Relaxed structures from a DFT study of a Si vacancy near the interface of Si4O5N2 on Si(001)

They can include metastable forms and reference structures, such as a clean host or a free molecule. Learned potentials proposed many of the starting structures, and made any amorphous part.

A periodic cell (H6N22O54Si153, charge +2), relaxed in r2SCAN:
235
Lattice="11.5491 0 0 0 11.5491 0 -0.5436 -0.5228 28.8671" pbc="T T T"
O 0.53 11.146 0.124
O 10.916 7.299 0.151
O 3.35 11.284 0.293
Si 10.46 11.337 0.352
Si 9.334 3.89 0.515
Si 2.174 3.557 0.637
O 5.149 6 0.591
Si 4.584 7.517 0.641
Si 4.985 11.23 0.599
Si 5.175 3.206 0.834
Si 9.468 7.454 0.975
Si 2.279 7.57 0.992
Si 1.894 11.263 1.053
Si 10.072 1.817 1.557
O 5.542 8.046 1.856
Si 9.578 9.607 1.915
Si 5.44 5.184 2.015
Si 1.793 5.518 2.012
Si 5.496 1.388 2.192
Si 1.811 1.773 2.152
Si 9.389 5.517 2.222
Si 5.534 9.649 2.261
Si 1.845 9.391 2.379
Si 7.619 9.715 3.325
Si 7.373 5.598 3.377
Si 11.406 5.567 3.417
Si 11.359 1.825 3.486
Si 3.639 5.561 3.499
Si 11.343 9.451 3.485
Si 3.676 1.703 3.622
Si 3.703 9.562 3.741
Si 7.498 7.645 4.7
Si 7.454 -0.086 4.848
Si 11.349 7.505 4.8
Si 11.335 11.402 4.803
Si 3.645 3.684 4.895
Si 11.372 3.726 4.859
Si 3.687 7.511 4.868
Si 7.455 3.927 5.009
Si 3.573 11.438 5.054
Si 9.398 7.558 6.122
Si 5.57 -0.091 6.245
Si 9.405 -0.034 6.152
Si 9.441 3.715 6.219
Si 1.722 7.542 6.182
Si 5.626 7.571 6.171
Si 1.721 3.688 6.253
Si 5.54 3.68 6.275
Si 1.623 11.433 6.282
Si 1.678 9.469 7.546
Si 9.389 9.51 7.487
Si 1.696 1.787 7.624
Si 5.591 1.777 7.639
Si 9.429 1.806 7.605
Si 1.722 5.643 7.58
Si 5.618 5.676 7.58
Si 9.408 5.684 7.568
Si 5.583 9.484 7.559
Si 3.64 1.763 8.948
Si 3.656 5.65 8.935
Si 11.347 5.651 8.945
Si 3.615 9.511 8.881
Si 7.505 9.514 8.907
Si 11.316 9.517 8.893
Si 7.51 1.773 8.968
Si 11.346 1.791 8.979
Si 7.512 5.639 8.957
Si 3.635 -0.158 10.301
Si 7.5 -0.148 10.335
Si 11.351 -0.149 10.324
Si 3.661 3.693 10.274
Si 7.501 3.697 10.292
Si 11.352 3.712 10.306
Si 3.638 7.615 10.264
Si 7.506 7.601 10.281
Si 11.337 7.615 10.271
Si 1.748 3.677 11.648
Si 5.575 3.7 11.64
Si 9.416 3.66 11.63
Si 9.434 7.624 11.637
Si 5.56 7.676 11.617
Si 1.74 -0.16 11.7
Si 5.543 -0.15 11.675
Si 9.434 -0.143 11.692
Si 1.717 7.585 11.66
Si 9.459 5.63 12.849
Si 5.516 5.71 12.853
Si 5.546 1.773 13.026
Si 1.734 5.609 12.964
Si 1.728 1.769 13.067
Si 9.425 1.773 13.063
Si 1.784 9.477 13.091
Si 5.595 9.536 13.122
Si 9.426 9.509 13.084
Si 7.494 5.791 14.053
Si -0.236 5.454 14.256
Si 3.674 5.692 14.316
Si -0.201 1.719 14.449
Si 7.465 1.734 14.39
Si 3.658 1.823 14.445
Si -0.174 9.43 14.408
Si 3.695 9.47 14.541
Si 7.537 9.639 14.527
Si 7.31 3.87 15.288
Si -0.14 7.375 15.532
Si 7.511 7.562 15.599
Si 3.596 3.822 15.748
Si -0.194 -0.228 15.814
Si 3.722 -0.089 15.826
Si -0.277 3.625 15.838
Si 3.719 7.485 15.885
Si 7.609 -0.003 16.065
Si 9.051 3.867 16.754
Si 5.61 4.452 16.809
Si 9.472 7.093 16.784
Si 1.666 6.889 16.938
Si 1.735 0.182 17.035
H 1.71 1.68 17.03
Si 5.766 6.807 16.962
Si 1.69 4.379 17.074
Si 5.571 -0.037 17.323
N 9.276 5.436 17.407
Si 9.673 -0.036 17.486
O 8.291 2.763 17.774
O 1.35 7.857 18.229
O 5.354 10.109 18.206
O 6.033 3.956 18.347
N 5.644 1.347 18.433
N 9.766 7.638 18.415
O 10.241 1.123 18.526
O 1.979 3.706 18.546
O 6.273 6.974 18.513
O 9.457 10.235 18.459
Si 6.894 2.6 18.615
Si 9.698 6.008 18.948
Si 1.841 -0.053 19.372
O 11.133 5.443 19.444
Si 9.376 8.938 19.428
N 3.557 -0.105 19.615
O 3.406 8.665 19.551
Si 4.42 9.935 19.554
Si 1.798 8.377 19.69
Si 4.536 1.319 19.802
N 1.044 1.488 19.95
Si 7.131 7.056 19.895
Si 10.866 1.327 20.034
Si 1.923 3.037 20.032
N 7.79 8.659 20.017
O 7.402 2.316 20.113
N 8.481 5.917 20.12
N 1.178 9.993 20.055
N 3.485 2.527 20.572
O 1.35 7.1 20.674
O 7.552 -0.307 20.805
Si 0.444 5.697 20.808
O 10.363 9.029 20.764
O 5.403 9.698 20.813
O 10.598 -0.001 20.908
O 10.14 2.513 20.873
H 6.138 6.823 20.943
O 1.326 4.294 20.967
Si 7.007 9.741 21.072
Si 7.048 1.179 21.241
Si -0.111 10.198 21.181
N 5.367 1.156 21.352
Si 9.014 5.636 21.725
N 10.75 5.853 22.02
H 2.892 0.539 22.095
Si 3.881 1.62 22.08
Si 9.255 2.673 22.248
O 8.615 4.152 22.224
O 8.009 1.643 22.456
O 8.11 6.69 22.558
O 7.308 9.267 22.607
O 0.54 10.373 22.667
Si 7.234 7.809 23.31
O 5.651 7.402 23.366
O 10.204 2.458 23.529
O 3.957 2.055 23.653
H 1.307 4.739 23.713
Si 10.974 6.14 23.706
O 10.827 7.725 24.058
Si 1.026 10.892 24.15
H 7.077 4.369 24.343
N 0.88 5.446 24.298
O 3.24 8.083 24.333
O 2.539 -0.077 24.365
O 9.663 5.522 24.462
O 0.085 0.565 24.618
Si 4.716 7.496 24.681
Si 3.593 1.038 24.91
Si 10.514 1.68 24.903
N 7.845 7.741 24.913
N 0.896 9.487 25.117
N 7.12 4.937 25.178
Si 8.393 6.079 25.303
Si 10.923 8.755 25.307
O 9.802 9.917 25.334
O 4.931 0.277 25.422
O 4.607 6.016 25.384
Si 2.212 8.507 25.535
O 9.226 0.936 25.557
N 5.392 8.607 25.815
O 11.032 2.795 25.946
Si 1.369 5.557 25.947
Si 7.072 8.828 26.017
N 7.292 10.55 25.993
O 3.036 1.942 26.137
Si 5.742 5.133 26.171
O 1.823 7.083 26.215
Si 8.925 11.013 26.152
O 2.478 4.468 26.417
Si 5.96 -0.084 26.633
O 10.873 7.949 26.71
O 2.977 9.375 26.656
N 5.102 3.663 26.816
N 8.875 6.168 26.933
Si 3.405 3.276 27.01
N 0.014 5.285 26.984
Si 4.473 9.094 27.161
O 6.525 1.288 27.298
Si -0.403 3.652 27.295
O 6.298 6.018 27.432
Si 10.464 6.536 27.401
O 7.455 8.389 27.547
O 9.296 10.972 27.744
Si 6.064 2.717 27.936
Si 7.627 6.803 27.924
N 5.137 10.53 27.871
O 0.649 2.857 28.227
O 9.822 3.678 28.197
O 4.398 7.892 28.232
H 1.203 7.319 28.516
O 7.39 3.403 28.572
N 3.169 2.954 28.733

A periodic cell (H6N22O54Si153, charge +2), relaxed in r2SCAN:
235
Lattice="11.5491 0 0 0 11.5491 0 -0.5436 -0.5228 28.8671" pbc="T T T"
O 0.501 11.114 0.123
O 10.889 7.329 0.179
O 3.293 11.275 0.27
Si 10.435 11.333 0.367
Si 9.335 3.885 0.487
Si 2.126 3.578 0.646
Si 4.925 11.302 0.568
O 5.253 6.028 0.673
Si 4.666 7.541 0.703
Si 5.095 3.171 0.804
Si 9.432 7.475 1.007
Si 2.342 7.56 1.047
Si 1.854 11.259 1.05
Si 10.109 1.83 1.55
O 5.662 8.149 1.85
Si 9.529 9.647 1.944
Si 5.49 5.133 2.054
Si 1.813 5.515 2.07
Si 5.495 1.396 2.173
Si 1.757 1.776 2.155
Si 9.394 5.5 2.212
Si 5.551 9.74 2.29
Si 1.829 9.391 2.405
Si 11.405 5.552 3.431
Si 7.611 9.945 3.398
Si 11.328 1.816 3.514
Si 7.429 5.365 3.455
Si 3.674 5.515 3.523
Si 11.32 9.461 3.497
Si 3.66 1.693 3.583
Si 3.699 9.571 3.748
Si 7.516 7.617 4.674
Si 7.514 0.399 4.829
Si 11.351 7.501 4.806
Si 11.33 11.401 4.838
Si 7.515 3.326 4.899
Si 3.694 3.643 4.925
Si 11.369 3.714 4.891
Si 3.722 7.5 4.869
Si 3.61 11.454 5.061
Si 9.398 7.545 6.128
Si 5.638 -0.05 6.226
Si 9.4 -0.037 6.197
Si 1.747 3.671 6.25
Si 9.431 3.677 6.24
Si 1.741 7.535 6.168
Si 5.667 7.561 6.166
Si 5.626 3.64 6.267
Si 1.648 11.429 6.279
Si 5.642 5.639 7.546
Si 9.415 5.649 7.547
Si 1.711 9.464 7.541
Si 5.622 9.51 7.515
Si 9.408 9.506 7.484
Si 1.715 1.779 7.637
Si 1.746 5.631 7.57
Si 5.58 1.775 7.671
Si 9.485 1.794 7.65
Si 3.694 5.644 8.914
Si 7.526 5.635 8.947
Si 11.355 5.643 8.924
Si 3.658 9.505 8.861
Si 7.521 9.5 8.902
Si 11.334 9.499 8.882
Si -0.166 1.777 9.013
Si 3.646 1.754 8.975
Si 7.529 1.761 8.968
Si 3.659 7.607 10.246
Si -0.17 -0.175 10.327
Si 3.648 -0.175 10.304
Si 7.515 -0.159 10.328
Si -0.172 3.716 10.306
Si 3.668 3.7 10.274
Si 7.512 3.695 10.282
Si -0.184 7.6 10.258
Si 7.516 7.591 10.269
Si 5.59 3.696 11.637
Si 9.432 3.653 11.62
Si 1.741 7.578 11.646
Si 9.451 7.616 11.619
Si 5.576 7.666 11.612
Si 1.757 -0.18 11.71
Si 5.561 -0.161 11.676
Si 9.451 -0.159 11.684
Si 1.764 3.678 11.657
Si 9.47 5.626 12.835
Si 5.519 5.705 12.851
Si 5.554 1.769 13.019
Si 9.438 1.762 13.047
Si 1.744 5.611 12.964
Si 1.74 1.76 13.059
Si 1.8 9.459 13.094
Si 5.606 9.524 13.118
Si 9.441 9.495 13.074
Si 7.507 5.782 14.048
Si -0.226 5.449 14.252
Si 3.681 5.688 14.32
Si -0.193 1.709 14.446
Si 7.479 1.726 14.386
Si 3.666 1.816 14.446
Si -0.164 9.42 14.406
Si 3.708 9.462 14.542
Si 7.55 9.628 14.52
Si 7.312 3.862 15.281
Si -0.135 7.368 15.532
Si 7.516 7.553 15.593
Si 3.599 3.814 15.746
Si -0.189 -0.237 15.809
Si 3.725 -0.096 15.824
Si -0.27 3.62 15.827
Si 3.725 7.482 15.888
Si 7.613 -0.013 16.058
Si 9.055 3.86 16.756
Si 5.615 4.451 16.806
Si 9.476 7.085 16.785
Si 1.669 6.886 16.942
Si 1.737 0.179 17.035
H 1.709 1.678 17.024
Si 5.77 6.806 16.961
Si 1.694 4.377 17.075
Si 5.571 -0.04 17.325
N 9.277 5.428 17.409
Si 9.677 -0.042 17.485
O 8.292 2.758 17.773
O 1.347 7.853 18.231
O 5.353 10.108 18.208
O 6.037 3.955 18.343
N 5.641 1.346 18.432
N 9.758 7.633 18.416
O 10.239 1.119 18.525
O 1.972 3.706 18.547
O 6.274 6.974 18.511
O 9.458 10.229 18.456
Si 6.893 2.597 18.614
Si 9.689 6.005 18.954
Si 1.837 -0.053 19.373
Si 9.372 8.935 19.429
O 11.124 5.442 19.453
N 3.553 -0.104 19.613
O 3.401 8.665 19.553
Si 4.416 9.935 19.555
Si 1.793 8.376 19.693
Si 4.531 1.32 19.801
Si 7.123 7.059 19.897
Si 10.86 1.325 20.036
N 1.037 1.487 19.95
Si 1.915 3.039 20.034
N 7.785 8.661 20.017
O 7.399 2.317 20.113
N 8.47 5.918 20.123
N 1.173 9.992 20.053
N 3.478 2.529 20.57
O 1.342 7.101 20.677
O 7.546 -0.305 20.803
Si 0.433 5.7 20.817
O 10.36 9.026 20.762
O 5.398 9.7 20.814
O 10.592 -0.003 20.908
O 10.131 2.511 20.872
H 6.125 6.828 20.941
O 1.314 4.294 20.97
Si 7.003 9.743 21.073
Si 7.042 1.181 21.242
Si -0.115 10.196 21.181
N 5.361 1.16 21.35
Si 9.001 5.642 21.732
N 10.735 5.865 22.026
H 2.889 0.539 22.091
Si 3.874 1.624 22.079
Si 9.246 2.676 22.248
O 8.606 4.154 22.224
O 8 1.646 22.457
O 8.092 6.696 22.558
O 7.303 9.273 22.607
O 0.538 10.369 22.664
Si 7.222 7.817 23.316
O 5.637 7.417 23.371
O 10.195 2.46 23.528
O 3.943 2.065 23.649
H 1.238 4.706 23.745
Si 10.952 6.156 23.715
O 10.808 7.738 24.079
Si 1.019 10.894 24.148
N 0.856 5.46 24.3
O 3.227 8.093 24.339
O 2.529 -0.071 24.362
H 7.074 4.376 24.363
O 9.639 5.533 24.465
O 0.074 0.566 24.605
Si 4.703 7.509 24.687
Si 3.581 1.047 24.907
Si 10.517 1.689 24.904
N 7.832 7.755 24.918
N 0.886 9.497 25.123
N 7.109 4.95 25.195
Si 8.38 6.096 25.32
Si 10.911 8.771 25.327
O 9.79 9.934 25.348
O 4.918 0.286 25.413
O 4.594 6.029 25.39
Si 2.198 8.512 25.542
O 9.233 0.956 25.579
N 5.379 8.617 25.823
O -0.473 2.811 25.919
Si 1.335 5.571 25.951
Si 7.059 8.843 26.023
N 7.279 10.566 25.993
O 3.026 1.952 26.135
Si 5.728 5.15 26.181
O 1.796 7.092 26.217
Si 8.913 11.031 26.167
O 2.445 4.476 26.398
Si 5.944 -0.072 26.629
O 10.864 7.975 26.736
O 2.964 9.367 26.671
N 5.078 3.684 26.825
N 8.86 6.201 26.948
Si 3.379 3.298 26.997
N -0.017 5.304 26.996
Si 4.461 9.09 27.175
O 6.504 1.304 27.289
Si -0.449 3.669 27.275
O 6.287 6.035 27.439
Si 10.445 6.566 27.428
O 7.434 8.41 27.556
O 9.267 10.982 27.759
Si 6.026 2.719 27.947
Si 7.61 6.825 27.941
N 5.108 10.545 27.864
O 9.707 3.648 28.064
O 0.557 2.897 28.274
O 4.393 7.89 28.25
H 1.272 7.265 28.557
N 3.107 2.998 28.717
O 7.327 3.381 28.658

A periodic cell (H6N22O54Si153, charge +3, net moment 1 μB), relaxed in r2SCAN:
235
Lattice="11.5491 0 0 0 11.5491 0 -0.5436 -0.5228 28.8671" pbc="T T T"
O 10.915 7.295 0.151
O 0.524 11.193 0.155
O 3.355 11.291 0.309
Si 10.446 11.364 0.356
Si 9.319 3.87 0.511
Si 2.181 3.548 0.642
O 5.145 5.992 0.595
Si 4.583 7.512 0.64
Si 4.99 11.214 0.594
Si 5.187 3.208 0.83
Si 9.466 7.448 0.972
Si 2.277 7.573 0.986
Si 1.896 11.285 1.066
Si 9.924 1.792 1.574
O 5.535 8.037 1.864
Si 9.578 9.604 1.907
Si 5.44 5.185 2.021
Si 1.79 5.52 2.015
Si 5.484 1.38 2.198
Si 1.834 1.782 2.192
Si 9.393 5.509 2.214
Si 5.532 9.637 2.267
Si 1.835 9.392 2.379
Si 7.623 9.717 3.316
Si 11.353 1.835 3.434
Si 7.379 5.606 3.368
Si 11.403 5.569 3.416
Si 3.635 5.558 3.499
Si 11.336 9.46 3.486
Si 3.688 1.704 3.644
Si 3.694 9.562 3.739
Si 7.496 7.648 4.697
Si 7.445 -0.077 4.834
Si 11.366 3.715 4.844
Si 11.349 7.508 4.798
Si 11.325 11.425 4.788
Si 3.647 3.69 4.907
Si 3.683 7.508 4.87
Si 7.453 3.965 5.031
Si 3.573 11.43 5.066
Si 9.398 -0.03 6.142
Si 9.397 7.565 6.118
Si 5.572 -0.095 6.248
Si 1.711 3.687 6.246
Si 9.448 3.722 6.218
Si 1.72 7.545 6.181
Si 5.625 7.577 6.169
Si 1.61 -0.112 6.275
Si 5.534 3.691 6.289
Si 1.68 9.473 7.547
Si 9.39 9.518 7.479
Si 1.696 1.788 7.623
Si 5.59 1.778 7.64
Si 9.427 1.808 7.599
Si 1.717 5.641 7.576
Si 5.612 5.686 7.586
Si 9.408 5.69 7.564
Si 5.582 9.485 7.561
Si 3.637 1.766 8.95
Si 3.651 5.659 8.934
Si 11.343 5.66 8.942
Si 3.616 9.516 8.884
Si 7.507 9.516 8.903
Si 11.312 9.52 8.888
Si 7.509 1.777 8.965
Si 11.341 1.792 8.973
Si 7.512 5.65 8.954
Si 3.635 -0.153 10.304
Si -0.195 -0.148 10.317
Si 7.502 -0.146 10.328
Si -0.195 3.716 10.297
Si 3.658 3.7 10.272
Si 7.501 3.704 10.283
Si 3.634 7.618 10.269
Si 7.507 7.606 10.278
Si 11.341 7.619 10.269
Si 1.743 3.683 11.649
Si 5.576 3.705 11.636
Si 9.415 3.661 11.621
Si 9.435 7.632 11.632
Si 5.564 7.681 11.617
Si 1.734 -0.154 11.702
Si 5.548 -0.146 11.676
Si 9.435 -0.142 11.683
Si 1.714 7.596 11.661
Si 9.466 5.631 12.833
Si 5.513 5.712 12.85
Si 5.547 1.781 13.02
Si 1.739 5.62 12.958
Si 1.732 1.775 13.064
Si 9.43 1.771 13.05
Si 1.786 9.483 13.095
Si 5.596 9.539 13.12
Si 9.43 9.513 13.079
Si 7.503 5.792 14.053
Si -0.235 5.459 14.253
Si 3.673 5.7 14.322
Si -0.205 1.718 14.45
Si 7.472 1.731 14.391
Si 3.657 1.826 14.448
Si -0.177 9.44 14.411
Si 3.697 9.479 14.542
Si 7.541 9.642 14.524
Si 7.299 3.868 15.277
Si -0.128 7.379 15.527
Si 7.513 7.565 15.591
Si 3.599 3.823 15.743
Si -0.189 -0.224 15.816
Si 3.724 -0.085 15.829
Si -0.264 3.633 15.823
Si 3.726 7.495 15.887
Si 7.611 -0.004 16.063
Si 9.05 3.867 16.758
Si 5.612 4.459 16.816
Si 9.479 7.094 16.786
Si 1.671 6.898 16.946
Si 1.738 0.186 17.044
H 1.704 1.684 17.025
Si 5.772 6.817 16.966
Si 1.697 4.385 17.084
Si 5.571 -0.034 17.33
N 9.285 5.434 17.399
Si 9.68 -0.034 17.497
O 8.29 2.767 17.767
O 1.347 7.867 18.228
O 5.357 10.11 18.203
O 6.041 3.96 18.346
N 5.644 1.351 18.432
N 9.767 7.638 18.412
O 10.24 1.129 18.529
O 1.985 3.7 18.544
O 6.287 6.976 18.51
O 9.46 10.231 18.455
Si 6.894 2.599 18.62
Si 9.7 6.009 18.953
Si 1.845 -0.053 19.383
O 11.139 5.444 19.436
Si 9.379 8.938 19.432
O 3.409 8.664 19.543
N 3.562 -0.105 19.611
Si 4.424 9.934 19.555
Si 1.801 8.379 19.695
Si 4.539 1.319 19.808
Si 7.134 7.055 19.901
Si 10.868 1.327 20.042
N 1.046 1.487 19.951
Si 1.927 3.035 20.037
N 7.794 8.658 20.018
O 7.411 2.312 20.111
N 8.482 5.913 20.117
N 1.184 9.994 20.06
N 3.488 2.526 20.575
O 1.353 7.098 20.669
O 7.556 -0.309 20.803
Si 0.446 5.696 20.808
O 10.37 9.025 20.761
O 5.407 9.696 20.811
O 10.599 -0.005 20.905
O 10.145 2.514 20.878
H 6.133 6.819 20.939
O 1.327 4.293 20.962
Si 7.01 9.74 21.077
Si 7.055 1.177 21.245
Si -0.108 10.196 21.187
N 5.372 1.158 21.352
Si 9.015 5.633 21.728
N 10.751 5.849 22.017
H 2.9 0.534 22.094
Si 3.886 1.618 22.087
O 8.614 4.149 22.224
Si 9.26 2.673 22.256
O 8.015 1.641 22.458
O 8.107 6.692 22.547
O 7.31 9.265 22.609
O 0.541 10.371 22.67
Si 7.233 7.806 23.312
O 5.65 7.401 23.363
O 10.211 2.458 23.535
O 3.96 2.05 23.659
H 1.286 4.707 23.728
Si 10.976 6.134 23.707
O 10.833 7.719 24.054
Si 1.028 10.887 24.156
H 7.072 4.364 24.339
N 0.878 5.435 24.3
O 3.239 8.081 24.334
O 2.542 -0.085 24.366
O 9.658 5.518 24.454
O 0.089 0.562 24.621
Si 4.714 7.492 24.678
Si 3.594 1.029 24.914
Si 10.517 1.676 24.909
N 7.846 7.734 24.913
N 0.896 9.481 25.121
N 7.116 4.931 25.176
Si 8.391 6.071 25.303
Si 10.923 8.748 25.306
O 9.801 9.909 25.326
O 4.933 0.272 25.426
O 4.602 6.011 25.381
Si 2.211 8.499 25.537
O 9.226 0.93 25.553
N 5.393 8.601 25.814
O 11.036 2.786 25.955
Si 1.365 5.548 25.951
Si 7.074 8.821 26.017
N 7.294 10.543 25.994
O 3.034 1.931 26.142
Si 8.928 11.006 26.147
Si 5.738 5.13 26.166
O 1.821 7.074 26.215
O 2.474 4.459 26.425
Si 5.966 -0.088 26.633
O 10.869 7.938 26.707
O 2.975 9.364 26.664
N 5.098 3.658 26.812
N 8.872 6.156 26.933
Si 3.404 3.267 27.008
N 0.013 5.274 26.992
Si 4.475 9.086 27.157
O 6.529 1.283 27.303
Si -0.402 3.641 27.305
O 6.291 6.014 27.429
Si 10.461 6.527 27.4
O 7.454 8.381 27.547
O 9.306 10.96 27.736
Si 6.07 2.719 27.924
Si 7.623 6.794 27.921
N 5.139 10.524 27.871
O 0.655 2.848 28.238
O 9.825 3.658 28.209
O 4.407 7.893 28.241
H 1.199 7.32 28.511
O 7.384 3.429 28.552
N 3.176 2.943 28.74

A periodic cell (H6N22O54Si153, charge +3, net moment 1 μB), relaxed in r2SCAN:
235
Lattice="11.5491 0 0 0 11.5491 0 -0.5436 -0.5228 28.8671" pbc="T T T"
O 0.52 11.105 0.115
O 10.912 7.324 0.16
O 3.311 11.192 0.251
Si 10.456 11.33 0.355
Si 9.354 3.898 0.487
Si 2.15 3.594 0.633
O 5.222 6.023 0.634
Si 4.944 11.189 0.559
Si 4.645 7.536 0.672
Si 5.113 3.273 0.791
Si 9.456 7.474 0.983
Si 2.327 7.571 1.02
Si 1.876 11.227 1.039
Si 10.165 1.839 1.536
O 5.627 8.091 1.86
Si 9.55 9.634 1.938
Si 5.2 1.418 2.077
Si 1.807 1.765 2.125
Si 5.488 5.187 2.052
Si 1.811 5.528 2.051
Si 9.402 5.517 2.208
Si 5.56 9.686 2.279
Si 1.834 9.382 2.409
Si 7.424 5.46 3.433
Si 11.411 5.56 3.425
Si 7.623 9.872 3.384
Si 11.374 1.816 3.507
Si 3.667 5.553 3.514
Si 11.33 9.453 3.499
Si 3.599 1.708 3.697
Si 3.71 9.566 3.742
Si 7.512 7.631 4.684
Si 7.512 0.248 4.835
Si 11.352 7.499 4.812
Si 11.344 11.395 4.835
Si 7.495 3.496 4.888
Si 3.675 3.699 4.943
Si 11.379 3.719 4.879
Si 3.71 7.511 4.88
Si 3.603 11.419 5.095
Si 9.4 7.55 6.128
Si 5.632 -0.069 6.246
Si 9.416 -0.044 6.192
Si 9.433 3.684 6.219
Si 1.737 7.54 6.182
Si 5.655 7.568 6.172
Si 1.733 3.69 6.267
Si 5.61 3.661 6.272
Si 1.641 11.422 6.304
Si 9.414 5.652 7.546
Si 5.613 9.498 7.54
Si 9.411 9.502 7.491
Si 1.715 1.786 7.64
Si 9.475 1.8 7.63
Si 1.735 5.644 7.589
Si 5.636 5.653 7.561
Si 1.701 9.458 7.565
Si 5.587 1.782 7.661
Si 7.526 5.638 8.947
Si 3.686 5.651 8.925
Si 11.346 5.65 8.934
Si 3.652 9.506 8.881
Si 7.523 9.504 8.906
Si 11.328 9.502 8.898
Si 3.65 1.76 8.972
Si 7.529 1.766 8.963
Si 11.373 1.782 9.003
Si -0.174 -0.165 10.325
Si 3.649 -0.166 10.309
Si 7.516 -0.154 10.325
Si -0.175 3.717 10.303
Si 3.67 3.703 10.277
Si 7.514 3.696 10.279
Si -0.191 7.602 10.271
Si 3.655 7.607 10.262
Si 7.519 7.593 10.271
Si 5.593 3.697 11.636
Si 9.429 3.652 11.62
Si 9.446 7.621 11.627
Si 5.581 7.668 11.617
Si 1.752 -0.17 11.71
Si 5.566 -0.156 11.678
Si 9.449 -0.154 11.682
Si 1.759 3.681 11.657
Si 1.735 7.585 11.655
Si 9.473 5.625 12.83
Si 5.519 5.704 12.849
Si 5.557 1.775 13.019
Si 9.441 1.762 13.045
Si 1.749 5.616 12.961
Si 1.744 1.766 13.06
Si 1.801 9.468 13.095
Si 5.607 9.528 13.117
Si 9.44 9.502 13.074
Si 7.513 5.781 14.053
Si -0.227 5.452 14.252
Si 3.683 5.691 14.323
Si -0.194 1.71 14.448
Si 7.486 1.724 14.39
Si 3.669 1.819 14.448
Si -0.166 9.429 14.407
Si 3.71 9.469 14.541
Si 7.553 9.632 14.522
Si 7.304 3.86 15.276
Si -0.124 7.372 15.523
Si 7.517 7.557 15.586
Si 3.603 3.815 15.743
Si -0.181 -0.233 15.81
Si 3.731 -0.092 15.825
Si -0.259 3.625 15.818
Si 3.731 7.488 15.885
Si 7.618 -0.012 16.058
Si 9.056 3.86 16.756
Si 5.617 4.454 16.813
Si 9.483 7.088 16.782
Si 1.675 6.892 16.942
Si 1.744 0.184 17.038
H 1.708 1.682 17.016
Si 5.775 6.811 16.963
Si 1.701 4.381 17.079
Si 5.577 -0.037 17.328
N 9.286 5.429 17.396
Si 9.687 -0.039 17.491
O 8.295 2.763 17.768
O 1.35 7.862 18.224
O 5.362 10.108 18.203
O 6.045 3.959 18.344
N 5.648 1.35 18.428
N 9.767 7.634 18.409
O 10.245 1.126 18.523
O 1.984 3.701 18.542
O 6.284 6.975 18.507
O 9.466 10.228 18.451
Si 6.898 2.599 18.618
Si 9.698 6.005 18.949
Si 1.847 -0.052 19.377
O 11.137 5.441 19.435
Si 9.38 8.935 19.427
O 3.41 8.664 19.542
N 3.563 -0.104 19.608
Si 4.425 9.934 19.553
Si 1.802 8.378 19.689
Si 4.54 1.32 19.802
N 1.047 1.487 19.948
Si 7.132 7.056 19.896
Si 10.869 1.327 20.037
Si 1.926 3.037 20.034
N 7.794 8.659 20.012
N 1.183 9.994 20.049
O 7.411 2.316 20.11
N 8.478 5.912 20.112
N 3.489 2.529 20.567
O 1.353 7.099 20.665
O 7.555 -0.305 20.793
Si 0.444 5.699 20.805
O 10.372 9.024 20.756
O 5.408 9.697 20.809
O 10.597 -0.006 20.899
O 10.143 2.513 20.872
H 6.133 6.822 20.936
O 1.323 4.294 20.96
Si 7.012 9.743 21.069
Si 7.054 1.179 21.241
Si -0.106 10.196 21.177
N 5.372 1.16 21.347
Si 9.012 5.636 21.722
N 10.745 5.863 22.01
H 2.899 0.542 22.089
Si 3.886 1.625 22.079
Si 9.257 2.675 22.248
O 8.613 4.153 22.218
O 8.014 1.642 22.454
O 8.109 6.699 22.543
O 7.316 9.275 22.602
O 0.549 10.373 22.656
Si 7.238 7.816 23.304
O 5.656 7.407 23.352
O 10.206 2.464 23.528
O 3.959 2.063 23.649
H 1.25 4.706 23.724
Si 10.966 6.157 23.697
O 10.82 7.738 24.06
Si 1.032 10.894 24.14
H 7.088 4.378 24.343
N 0.871 5.462 24.279
O 3.242 8.084 24.316
O 2.543 -0.073 24.356
O 9.657 5.531 24.45
O 0.086 0.565 24.599
Si 4.719 7.499 24.665
Si 3.595 1.042 24.902
Si 10.528 1.687 24.899
N 7.851 7.751 24.905
N 0.9 9.493 25.108
N 7.128 4.947 25.179
Si 8.398 6.092 25.303
Si 10.925 8.769 25.31
O 9.804 9.931 25.343
O 4.932 0.282 25.412
O 4.611 6.024 25.376
Si 2.213 8.507 25.517
O 9.245 0.955 25.577
N 5.398 8.608 25.8
O -0.462 2.804 25.921
Si 1.353 5.569 25.927
Si 7.078 8.839 26.007
N 7.294 10.564 25.987
O 3.04 1.944 26.133
Si 5.748 5.147 26.164
O 1.813 7.09 26.2
Si 8.927 11.028 26.158
O 2.465 4.473 26.362
Si 5.956 -0.08 26.625
O 2.983 9.363 26.642
O 10.88 7.968 26.718
N 5.101 3.677 26.807
N 8.878 6.193 26.933
Si 3.397 3.302 26.971
N 0.008 5.299 26.984
Si 4.478 9.08 27.143
O 6.506 1.291 27.308
Si -0.425 3.667 27.27
O 6.303 6.025 27.43
Si 10.465 6.559 27.408
O 7.449 8.405 27.541
O 9.279 10.98 27.755
Si 6.048 2.722 27.934
Si 7.627 6.82 27.922
N 5.127 10.525 27.854
O 9.74 3.664 28.08
O 4.409 7.897 28.239
O 0.571 2.883 28.275
H 1.253 7.299 28.536
O 7.354 3.371 28.646
N 3.125 3.036 28.694
